Relaxed structures from a DFT study of the reaction N2H4* → 2 NH2* on Mo(110) precovered with 7.1 F per nm²

They can include metastable forms and reference structures, such as a clean host or a free molecule. Learned potentials proposed many of the starting structures, and made any amorphous part.

A slab (F8Mo64), relaxed in rev-vdW-DF2 with the first 32 atoms held:
72
Lattice="10.9074 0 0 -3.6358 10.2836 0 0 0 22.5" pbc="T T F"
Mo 0 0 6
Mo 2.727 0 6
Mo 5.454 0 6
Mo 8.181 0 6
Mo -0.909 2.571 6
Mo 1.818 2.571 6
Mo 4.545 2.571 6
Mo 7.272 2.571 6
Mo -1.818 5.142 6
Mo 0.909 5.142 6
Mo 3.636 5.142 6
Mo 6.363 5.142 6
Mo -2.727 7.713 6
Mo 0 7.713 6
Mo 2.727 7.713 6
Mo 5.454 7.713 6
Mo 0.909 1.285 8.226
Mo 3.636 1.285 8.226
Mo 6.363 1.285 8.226
Mo 9.089 1.285 8.226
Mo 0 3.856 8.226
Mo 2.727 3.856 8.226
Mo 5.454 3.856 8.226
Mo 8.181 3.856 8.226
Mo -0.909 6.427 8.226
Mo 1.818 6.427 8.226
Mo 4.545 6.427 8.226
Mo 7.272 6.427 8.226
Mo -1.818 8.998 8.226
Mo 0.909 8.998 8.226
Mo 3.636 8.998 8.226
Mo 6.363 8.998 8.226
Mo 7.276 2.566 10.44
Mo 6.355 5.145 10.445
Mo 9.079 5.152 10.444
Mo 5.442 0.012 10.458
Mo 8.185 0.001 10.495
Mo 10.896 0.021 10.46
Mo -0.908 2.571 10.478
Mo 1.811 2.581 10.456
Mo 4.541 2.563 10.452
Mo 0.91 5.149 10.466
Mo 3.621 5.158 10.461
Mo -0.006 7.709 10.467
Mo 2.731 7.709 10.467
Mo 5.467 7.709 10.517
Mo 8.164 7.713 10.5
Mo -0.91 10.279 10.477
Mo 5.463 3.941 12.54
Mo 1.039 1.305 12.641
Mo -0.161 3.846 12.636
Mo 8.155 3.81 12.561
Mo 2.843 3.874 12.61
Mo -0.859 6.286 12.62
Mo 0.891 8.878 12.627
Mo 3.422 9.035 12.609
Mo 6.387 1.197 12.679
Mo 8.916 1.271 12.664
Mo 3.586 1.486 12.668
Mo 1.67 6.437 12.694
Mo 4.662 6.403 12.656
Mo 7.288 6.445 12.673
Mo 6.489 9.077 12.734
Mo -1.924 9.172 12.669
F 3.439 7.383 14.08
F 6.065 7.407 14.148
F 0.326 2.498 14.216
F 2.08 4.985 14.216
F -2.13 6.773 14.204
F -0.44 9.172 14.206
F 9.472 0.048 14.295
F 4.978 1.348 14.252
